Relaxed surfaces of Y4N3 (R-3m)

Miller indices refer to the conventional cell with roughly a = 3.5 Å, c = 34.5 Å. A slab's termination, or an adsorbate's site, needn't be the most stable one. Unless it was free, the lattice is the bulk crystal's, which may come from another functional.

A (1 1 -2 30) slab (33 N and 44 Y atoms), relaxed in r2SCAN+rVV10:
77
Lattice="6.0259 0 0 2.0086 20.849 0 0 0 25.9765" pbc="T T F"
Y 6.042 17.097 7.682
N 6.89 19.038 8.084
Y 5.859 0.344 8.258
Y 3.551 8.995 8.442
N 0.793 2.555 8.514
Y 1.697 4.612 8.532
Y 3.09 15.498 8.56
N 2.682 7.081 8.819
N 4.149 17.454 8.839
Y 5.071 19.734 9.24
N 4.092 1.008 9.42
Y 6.058 13.947 9.41
N 7.086 16.063 9.545
Y 4.982 3.161 9.595
Y 6.756 7.629 9.631
N 6.034 5.436 9.783
Y 2.054 18.332 9.992
N 2.984 20.503 10.157
Y 1.993 1.807 10.387
Y 3.034 12.413 10.35
N 2.896 4.107 10.496
Y 3.914 6.207 10.507
N 4.043 14.566 10.464
Y 5.036 16.853 10.961
Y 6.015 10.9 11.221
N 6.01 19.035 11.226
N 7.039 13.08 11.361
Y 5.004 0.374 11.515
N 5.951 2.658 11.699
Y 0.948 4.778 11.771
Y 2.021 15.381 11.809
N 3.017 17.564 12.111
Y 3.01 9.452 12.231
N 4.015 11.635 12.337
Y 4.012 19.791 12.41
N 2.993 1.191 12.663
Y 3.959 3.333 12.738
Y 5.019 13.889 12.695
N 6.026 16.103 12.988
Y 6.084 8.025 13.238
N 1.024 10.166 13.313
Y 7.033 18.317 13.282
Y 2.014 12.416 13.566
N 2.011 20.571 13.639
Y 1.007 1.905 13.745
N 3.009 14.643 13.865
Y 3.069 6.58 14.205
Y 4.005 16.826 14.168
N 4.092 8.7 14.278
Y 5.039 10.983 14.462
N 5.013 19.126 14.616
Y 4.029 0.457 14.755
N 6.042 13.171 14.75
Y 7.016 15.354 15.016
Y 6.129 5.151 15.47
N 1.121 7.25 15.481
N 1.983 17.641 15.512
Y 2.025 9.551 15.59
Y 2.992 19.794 15.626
N 3.042 11.703 15.819
Y 3.972 13.875 15.984
N 4.009 5.921 16.194
Y 3.287 3.729 16.346
Y 5.061 8.197 16.381
N 4.966 16.143 16.431
N 5.951 10.349 16.557
Y 5.994 18.259 16.567
Y 6.981 12.473 16.737
N 1.877 14.752 17.138
N 1.335 4.277 17.157
Y 2.32 6.745 17.445
Y 2.936 16.708 17.417
Y 0.466 2.363 17.535
N 3.225 8.802 17.463
Y 4.184 11.013 17.719
N 5.162 13.168 17.893
Y 6.01 15.11 18.295

A (01-12) slab (18 N and 24 Y atoms), relaxed in r2SCAN+rVV10:
42
Lattice="3.4791 0 0 0 11.6671 0 0 0 34.6642" pbc="T T F"
Y 0 4.069 7.937
N 1.74 2.847 8.594
Y 0 1.137 9.408
N 1.74 11.362 10.058
Y 1.74 3.666 10.841
Y 0 9.833 10.754
N 0 2.208 11.504
N 1.74 8.227 11.452
Y 0 6.807 11.903
Y 1.74 0.61 12.273
N 0 10.71 12.916
Y 1.74 9.199 13.634
Y 0 3.098 13.748
N 0 7.494 14.265
N 1.74 1.677 14.476
Y 1.74 6.141 14.987
Y 0 0.015 15.169
N 1.74 10.14 15.874
Y 0 8.613 16.57
Y 1.74 2.497 16.684
N 1.74 6.925 17.229
N 0 1.111 17.435
Y 0 5.539 17.98
Y 1.74 11.09 18.095
N 0 9.563 18.79
Y 1.74 8.021 19.495
Y 0 1.895 19.677
N 0 6.359 20.188
N 1.74 0.542 20.399
Y 1.74 4.938 20.916
Y 0 10.504 21.031
N 1.74 8.993 21.748
Y 0 7.426 22.392
Y 1.74 1.229 22.761
N 1.74 5.828 23.16
N 0 11.476 23.212
Y 0 4.37 23.823
Y 1.74 9.871 23.911
N 0 8.341 24.606
Y 1.74 6.899 25.256
N 0 5.189 26.07
Y 1.74 3.967 26.728

A (1 1 -2 27) slab (30 N and 40 Y atoms), relaxed in r2SCAN+rVV10:
70
Lattice="6.0259 0 0 -1.0043 19.4213 0 0 0 25.1083" pbc="T T F"
Y 5.034 3.306 7.686
Y 4.534 16.098 7.863
N -0.15 5.275 7.994
Y 0.83 7.443 8.074
N 1.787 9.664 8.231
Y 2.691 11.72 8.16
N 3.676 14.204 8.335
Y 2.081 1.724 8.64
N 3.141 3.707 8.82
Y 4.062 6.026 9.116
Y 1.722 14.784 9.125
N 5.087 8.156 9.205
Y -0.05 10.318 9.285
N 1.001 12.601 9.371
Y 5.065 0.233 9.587
N 0.062 2.369 9.589
Y 1.049 4.654 9.92
N 1.973 6.836 10
Y 2.986 9.002 10.138
N 3.889 11.305 10.143
Y 4.908 13.406 10.059
Y 1.008 18.151 10.548
N 3.037 0.9 10.59
Y 4.029 3.221 10.963
N 4.997 5.419 11.136
Y -0.027 7.624 11.327
N 0.915 9.911 11.407
Y 1.941 12.035 11.39
Y 4.031 16.757 11.615
N 5.033 18.945 11.62
Y 1.007 1.793 11.9
N 2 4.005 12.071
Y 2.994 6.242 12.279
N 3.985 8.486 12.441
Y 4.95 10.636 12.416
Y 1.076 15.376 12.693
N 2.041 17.526 12.667
Y 4.037 0.349 12.829
N 5.03 2.586 13.037
Y -0.003 4.798 13.209
N 0.993 7.068 13.488
Y 1.995 9.255 13.493
Y 4.085 13.977 13.719
N 5.111 16.101 13.702
Y 0.027 18.389 13.781
N 2.033 1.172 13.972
Y 3.001 3.37 14.146
N 3.993 5.691 14.518
Y 5.018 7.861 14.56
Y 1.118 12.606 15.049
N 2.136 14.707 14.965
Y 3.04 17.01 14.97
N 4.053 19.176 15.108
Y -0.045 1.937 15.188
N 0.942 4.222 15.519
Y 1.965 6.358 15.522
N 5.025 13.411 15.737
Y 0.05 15.694 15.823
N 0.939 17.856 15.904
Y 2.968 0.564 15.992
Y 4.304 11.229 15.983
N 3.89 2.884 16.288
Y 4.95 4.867 16.468
N 2.35 11.808 16.774
Y 3.335 14.292 16.948
N 4.239 16.348 16.877
Y -0.83 18.569 17.034
N 1.155 1.316 17.115
Y 1.492 9.914 17.246
Y 1.996 3.285 17.423

A (1 2 -3 20) slab (33 N and 44 Y atoms), relaxed in r2SCAN+rVV10:
77
Lattice="9.2047 0 0 -2.6299 13.774 0 0 0 27.4207" pbc="T T F"
Y 2.279 11.736 7.65
N 0.429 12.638 8.223
Y 1.12 0.299 8.624
Y -0.777 10.873 8.647
N 8.446 1.618 9.141
N 6.564 12.147 9.123
Y 6.524 2.987 9.439
Y 5.192 10.306 9.53
Y 4.581 13.594 9.594
N 3.201 11.54 9.743
N 4.606 4.403 10.034
Y 2.922 5.804 10.037
N 5.315 1.249 10.068
Y 1.262 13.031 10.427
Y 3.373 2.552 10.497
Y 1.914 9.618 10.465
N 1.94 0.606 10.769
N 1.482 4.213 10.919
N -0.054 10.84 10.855
Y -0.465 5.325 11.064
Y 0.023 1.97 11.253
Y -2.012 12.332 11.436
Y -1.362 8.972 11.466
N 7.339 3.515 11.629
N 5.873 10.255 11.779
N 5.244 13.722 11.84
Y 5.372 4.704 12.087
Y 5.932 1.274 12.333
Y 3.923 11.735 12.34
Y 4.542 8.382 12.379
N 2.574 9.629 12.738
N 3.97 2.778 12.751
N 1.967 13.106 12.77
Y 2.02 4.076 13.14
Y 2.64 0.694 13.226
Y 0.642 11.114 13.26
Y 1.267 7.735 13.364
N 0.692 2.191 13.702
N -0.692 9.002 13.719
N -1.315 12.484 13.71
Y 7.938 3.458 14.057
Y 8.563 0.08 14.16
Y 6.565 10.499 14.195
Y 7.185 7.118 14.281
N 6.63 1.564 14.683
N 5.235 8.416 14.669
N 4.607 11.861 14.651
Y 4.663 2.812 15.041
Y 3.273 9.919 15.087
Y 2.652 13.232 15.081
Y 3.833 6.489 15.334
N 3.332 0.939 15.642
N 1.331 11.245 15.581
N 1.865 7.679 15.792
Y 1.362 2.222 15.955
Y -0.618 12.635 15.984
Y -0.023 9.223 16.168
Y 0.465 5.869 16.357
N 7.723 6.98 16.502
N 0.054 0.354 16.565
N -1.94 10.588 16.652
Y 5.832 8.642 16.924
Y 7.291 1.576 16.956
Y 5.312 11.937 16.994
Y 6.283 5.389 17.384
N 4.599 6.791 17.386
N 3.89 9.945 17.353
N 3.374 13.428 17.678
Y 1.994 11.373 17.827
Y 4.013 0.888 17.89
Y 2.681 8.206 17.981
N 0.759 9.575 18.28
N 0.011 12.821 18.298
Y 0.777 0.321 18.774
Y -1.12 10.895 18.797
N 6.146 12.329 19.198
Y 4.296 13.232 19.77

A (11-29) slab (21 N and 28 Y atoms), relaxed in r2SCAN+rVV10:
49
Lattice="6.0259 0 0 -1.0043 12.6222 0 0 0 25.9256" pbc="T T F"
Y 0.721 6.954 7.782
N 3.722 11.565 8.116
Y 1.918 12.545 8.124
Y 1.862 3.791 8.171
N 5.055 8.092 8.466
N 0.049 4.971 8.747
Y 3.222 9.5 8.734
Y 4.001 6.3 9.319
N 1.034 10.988 9.51
Y 4.986 3.102 9.665
N 1.96 7.556 9.68
Y 5.033 12.054 9.742
N 2.967 4.2 10.129
Y 0.062 8.862 10.335
Y 0.979 5.588 10.872
N 4.06 10.164 10.937
Y 1.974 2.349 11.24
N 4.997 6.844 11.403
Y 2.071 11.335 11.441
N -0.036 3.516 11.8
Y 3.033 8.116 11.966
Y 4.004 4.882 12.422
N 1.045 9.511 12.569
Y 4.996 1.677 12.895
N 2.009 6.149 12.963
Y 5.047 10.621 13.031
N 2.972 2.788 13.357
Y 0.014 7.417 13.504
Y 0.985 4.183 13.959
N 4.053 8.783 14.126
Y 1.947 0.963 14.485
N 5.046 5.455 14.523
Y 2.044 9.95 14.686
N -0.042 2.135 14.989
Y 3.039 6.71 15.054
Y 3.955 3.437 15.59
N 1.05 8.098 15.797
Y 5.011 0.245 16.184
N 2.057 4.743 16.246
Y 5.057 9.197 16.26
N 2.983 1.311 16.416
Y 0.017 5.999 16.607
Y 0.795 2.798 17.191
N 3.969 7.328 17.179
N 4.988 4.207 17.459
N 0.295 0.734 17.809
Y 2.155 8.508 17.754
Y 1.095 12.376 17.802
Y 3.296 5.345 18.144

A (10-11) slab (12 N and 16 Y atoms), relaxed in r2SCAN+rVV10 with the first 16 atoms held:
28
Lattice="3.4791 0 0 -1.7395 11.5366 0 0 0 31.0213" pbc="T T F"
Y 1.74 10.534 12.127
Y 1.74 1.789 12.891
N 0 9.094 13.261
Y 0 4.609 13.653
N 0 0.525 14.01
Y 1.74 7.977 14.367
N 1.74 3.492 14.759
Y 0 10.797 15.129
Y 0 2.051 15.893
N 1.74 9.356 16.263
Y 1.74 4.871 16.655
N 1.74 0.787 17.011
Y 0 8.24 17.368
N 0 3.755 17.76
Y 1.74 11.059 18.13
Y 1.74 2.314 18.894
Y 0 3.73 7.733
N 1.74 2.794 8.755
Y 0 1.519 10.039
Y 1.74 4.424 10.632
N 1.74 0.281 11.093
N 0 3.168 11.712
N 0 9.68 19.31
N 0 1.03 19.929
Y 1.74 8.424 20.39
Y 0 11.33 20.983
N 1.74 10.054 22.267
Y 0 9.118 23.288

A (0001) slab with H added as an adsorbate (1 H, 9 N and 12 Y atoms), relaxed in RPBE with the first 12 atoms held:
22
Lattice="0 6.0259 0 -5.2186 3.013 0 0 0 23.5496" pbc="T T F"
Y 0 0 6.345
Y -1.74 3.013 6.345
Y -3.479 6.026 6.345
N -1.74 1.004 7.585
N -3.479 4.017 7.585
N 0 4.017 7.585
Y -3.479 2.009 9.145
Y 0 2.009 9.145
Y -1.74 5.022 9.145
N 0 0 10.525
N -1.74 3.013 10.525
N -3.479 6.026 10.525
Y -1.739 1.004 11.9
Y -3.479 4.017 11.9
Y 0 4.017 11.9
N -5.218 5.035 13.465
N -1.728 5.015 13.464
N -3.49 8.028 13.465
Y -1.716 3.027 14.697
Y -3.502 6.039 14.698
Y 0 5.999 14.697
H -5.217 7.03 15.733

A (0001) slab with H added as an adsorbate (1 H, 9 N and 12 Y atoms), relaxed in RPBE with the first 12 atoms held:
22
Lattice="0 6.0259 0 -5.2186 3.013 0 0 0 23.5496" pbc="T T F"
Y 0 0 6.345
Y -1.74 3.013 6.345
Y -3.479 6.026 6.345
N -1.74 1.004 7.585
N -3.479 4.017 7.585
N 0 4.017 7.585
Y -3.479 2.009 9.145
Y 0 2.009 9.145
Y -1.74 5.022 9.145
N 0 0 10.525
N -1.74 3.013 10.525
N -3.479 6.026 10.525
Y -1.734 1.001 11.908
Y -3.479 4.023 11.908
Y -0.005 4.014 11.908
N -3.478 2.008 13.373
N -5.218 5.021 13.489
N -1.738 5.021 13.489
Y -5.157 2.977 14.72
Y -1.8 2.977 14.72
Y -3.478 6.096 14.72
H -3.479 2.008 15.967

A (0001) slab with OH added as an adsorbate (1 H, 9 N, 1 O and 12 Y atoms), relaxed in RPBE with the first 12 atoms held:
23
Lattice="0 6.0259 0 -5.2186 3.013 0 0 0 23.5496" pbc="T T F"
Y 0 0 6.345
Y -1.74 3.013 6.345
Y -3.479 6.026 6.345
N -1.74 1.004 7.585
N -3.479 4.017 7.585
N 0 4.017 7.585
Y -3.479 2.009 9.145
Y 0 2.009 9.145
Y -1.74 5.022 9.145
N 0 0 10.525
N -1.74 3.013 10.525
N -3.479 6.026 10.525
Y -1.74 1.004 11.899
Y -3.479 4.017 11.896
Y 0 4.017 11.899
N -3.479 2.04 13.47
N -5.192 5.006 13.47
N -1.767 5.006 13.47
Y -5.187 3.031 14.705
Y -1.771 3.031 14.705
Y -3.479 5.99 14.705
O -3.479 4.017 16.013
H -3.479 4.018 16.981

A (0001) slab with OH added as an adsorbate (1 H, 9 N, 1 O and 12 Y atoms), relaxed in RPBE with the first 12 atoms held:
23
Lattice="0 6.0259 0 -5.2186 3.013 0 0 0 23.5496" pbc="T T F"
Y 0 0 6.345
Y -1.74 3.013 6.345
Y -3.479 6.026 6.345
N -1.74 1.004 7.585
N -3.479 4.017 7.585
N 0 4.017 7.585
Y -3.479 2.009 9.145
Y 0 2.009 9.145
Y -1.74 5.022 9.145
N 0 0 10.525
N -1.74 3.013 10.525
N -3.479 6.026 10.525
Y -3.473 4.014 11.91
Y 0 4.024 11.91
Y -1.745 7.027 11.91
N 0 2.009 13.395
N -3.479 2.009 13.488
N -1.74 5.022 13.488
Y 0 0.058 14.718
Y -1.69 2.984 14.718
Y -3.529 5.997 14.718
O 0 2.009 16.109
H 0 2.009 17.079

A (0001) slab (3 N and 4 Y atoms), relaxed in r2SCAN+rVV10:
7
Lattice="3.4791 0 0 -1.7395 3.013 0 0 0 23.4991" pbc="T T F"
Y 0 0 7.635
N 1.74 1.004 8.864
Y 0 2.009 10.391
N 0 0 11.75
Y 1.74 1.004 13.108
N 0 2.009 14.635
Y 0 0 15.864

A (0001) slab with NY2 beyond the crystal's formula (4 N and 6 Y atoms), relaxed in r2SCAN+rVV10:
10
Lattice="3.4791 0 0 -1.7395 3.013 0 0 0 29.5072" pbc="T T F"
Y 0 0 7.669
N 1.74 1.004 8.978
Y 0 2.009 10.381
N 0 0 11.892
Y 1.74 1.004 13.106
Y 0 0 16.401
N 1.74 1.004 17.616
Y 0 2.009 19.126
N 0 0 20.529
Y 1.74 1.004 21.838

A (0001) slab with N2Y4 beyond the crystal's formula (5 N and 8 Y atoms), relaxed in r2SCAN+rVV10:
13
Lattice="3.4791 0 0 -1.7395 3.013 0 0 0 35.5713" pbc="T T F"
Y 0 0 7.725
N 1.74 1.004 9.134
Y 0 2.009 10.407
Y 1.74 1.004 13.678
N 0 2.009 14.899
Y 0 0 16.426
N 1.74 1.004 17.786
Y 0 2.009 19.145
N 0 0 20.673
Y 1.74 1.004 21.893
Y 0 0 25.165
N 1.74 1.004 26.437
Y 0 2.009 27.846
